Relaxed surfaces of ReCl3 (P21/m)

Miller indices refer to the conventional cell with roughly a = 8.6 Å, b = 10.2 Å, c = 7.8 Å, beta = 109.9°. A slab's termination, or an adsorbate's site, needn't be the most stable one. Unless it was free, the lattice is the bulk crystal's, which may come from another functional.

A (100) slab (36 Cl and 12 Re atoms), relaxed in r2SCAN+rVV10:
48
Lattice="7.7284 0 0 0 10.2104 0 0 0 30.9981" pbc="T T F"
Cl 2.65 2.553 7.307
Cl 6.666 2.553 8.363
Cl 4.45 0.136 8.615
Re 4.443 2.553 8.635
Cl 4.45 4.97 8.615
Cl 1.654 0.943 10.204
Cl 1.654 4.163 10.204
Re 3.84 1.341 10.606
Re 3.84 3.764 10.606
Cl 6.373 7.658 10.694
Cl 6.041 0.934 11.443
Cl 6.041 4.171 11.443
Cl 3.6 6.039 11.849
Cl 3.6 9.277 11.849
Cl 3.301 2.553 12.622
Re 5.796 6.447 12.699
Re 5.796 8.869 12.699
Cl 0.249 6.043 13.127
Cl 0.249 9.272 13.127
Cl 5.15 5.249 14.678
Re 5.16 7.658 14.659
Cl 5.15 10.067 14.678
Cl 2.925 7.658 14.796
Cl 7.567 2.553 14.933
Cl 6.895 7.658 16.065
Cl 3.809 2.553 16.203
Cl 1.584 0.144 16.321
Re 1.574 2.553 16.339
Cl 1.584 4.962 16.321
Cl 6.485 0.938 17.871
Cl 6.485 4.167 17.871
Re 0.938 1.342 18.299
Re 0.938 3.763 18.299
Cl 3.433 7.658 18.376
Cl 3.134 0.933 19.149
Cl 3.134 4.172 19.149
Cl 0.693 6.039 19.555
Cl 0.693 9.276 19.555
Cl 0.361 2.553 20.304
Re 2.894 6.446 20.392
Re 2.894 8.869 20.392
Cl 5.08 6.048 20.794
Cl 5.08 9.268 20.794
Cl 2.284 5.241 22.384
Re 2.291 7.658 22.363
Cl 2.284 10.075 22.384
Cl 0.068 7.658 22.635
Cl 4.084 7.658 23.692

A (100) slab with CO added as an adsorbate (1 C, 36 Cl, 1 O and 12 Re atoms), relaxed in r2SCAN+rVV10 with the first 24 atoms held:
50
Lattice="7.7284 0 0 0 10.2104 0 0 0 30.9981" pbc="T T F"
Cl 2.65 2.553 6.057
Cl 6.666 2.553 7.113
Cl 4.45 0.136 7.365
Re 4.443 2.553 7.385
Cl 4.45 4.97 7.365
Cl 1.654 0.943 8.954
Cl 1.654 4.163 8.954
Re 3.84 1.341 9.356
Re 3.84 3.764 9.356
Cl 6.373 7.658 9.444
Cl 6.041 0.934 10.193
Cl 6.041 4.171 10.193
Cl 3.6 6.039 10.599
Cl 3.6 9.277 10.599
Cl 3.301 2.553 11.372
Re 5.796 6.447 11.449
Re 5.796 8.869 11.449
Cl 0.249 6.043 11.877
Cl 0.249 9.272 11.877
Cl 5.15 5.249 13.428
Re 5.16 7.658 13.409
Cl 5.15 10.067 13.428
Cl 2.925 7.658 13.546
Cl 7.567 2.553 13.683
Cl 6.894 7.658 14.818
Cl 3.807 2.552 14.948
Cl 1.582 0.143 15.073
Re 1.573 2.552 15.09
Cl 1.582 4.962 15.072
Cl 6.487 0.933 16.631
Cl 6.487 4.173 16.63
Re 0.941 1.344 17.052
Re 0.942 3.762 17.051
Cl 3.413 7.66 17.125
Cl 3.133 0.95 17.898
Cl 3.134 4.157 17.895
Cl 0.708 6.038 18.322
Cl 0.707 9.28 18.325
Cl 0.364 2.554 19.059
Re 2.903 6.455 19.146
Re 2.902 8.862 19.148
Cl 5.087 6.048 19.498
Cl 5.086 9.27 19.501
Cl 2.328 5.239 21.144
Cl 0.02 7.656 21.097
Cl 2.326 10.073 21.149
Re 2.328 7.656 21.175
Cl 4.359 7.656 22.247
C 1.727 7.648 23.311
O 1.418 7.636 24.393

A (100) slab with CO added as an adsorbate (1 C, 36 Cl, 1 O and 12 Re atoms), relaxed in r2SCAN+rVV10 with the first 24 atoms held:
50
Lattice="7.7284 0 0 0 10.2104 0 0 0 30.9981" pbc="T T F"
Cl 2.65 2.553 6.057
Cl 6.666 2.553 7.113
Cl 4.45 0.136 7.365
Re 4.443 2.553 7.385
Cl 4.45 4.97 7.365
Cl 1.654 0.943 8.954
Cl 1.654 4.163 8.954
Re 3.84 1.341 9.356
Re 3.84 3.764 9.356
Cl 6.373 7.658 9.444
Cl 6.041 0.934 10.193
Cl 6.041 4.171 10.193
Cl 3.6 6.039 10.599
Cl 3.6 9.277 10.599
Cl 3.301 2.553 11.372
Re 5.796 6.447 11.449
Re 5.796 8.869 11.449
Cl 0.249 6.043 11.877
Cl 0.249 9.272 11.877
Cl 5.15 5.249 13.428
Re 5.16 7.658 13.409
Cl 5.15 10.067 13.428
Cl 2.925 7.658 13.546
Cl 7.567 2.553 13.683
Cl 6.894 7.658 14.817
Cl 3.811 2.553 14.949
Cl 1.585 0.144 15.067
Re 1.576 2.553 15.087
Cl 1.585 4.962 15.068
Cl 6.49 0.941 16.629
Cl 6.489 4.164 16.63
Re 0.945 1.342 17.049
Re 0.945 3.764 17.049
Cl 3.442 7.658 17.134
Cl 3.141 0.928 17.893
Cl 3.141 4.177 17.894
Cl 0.696 6.04 18.303
Cl 0.696 9.276 18.303
Cl 0.38 2.552 19.056
Re 2.895 6.446 19.147
Re 2.895 8.87 19.147
Cl 5.08 6.046 19.561
Cl 5.08 9.271 19.56
O 4.371 2.551 20.72
Cl 2.274 5.242 21.136
Re 2.282 7.658 21.115
Cl 2.275 10.074 21.136
C 5.4 2.628 21.173
Cl 0.058 7.658 21.377
Cl 4.069 7.658 22.452
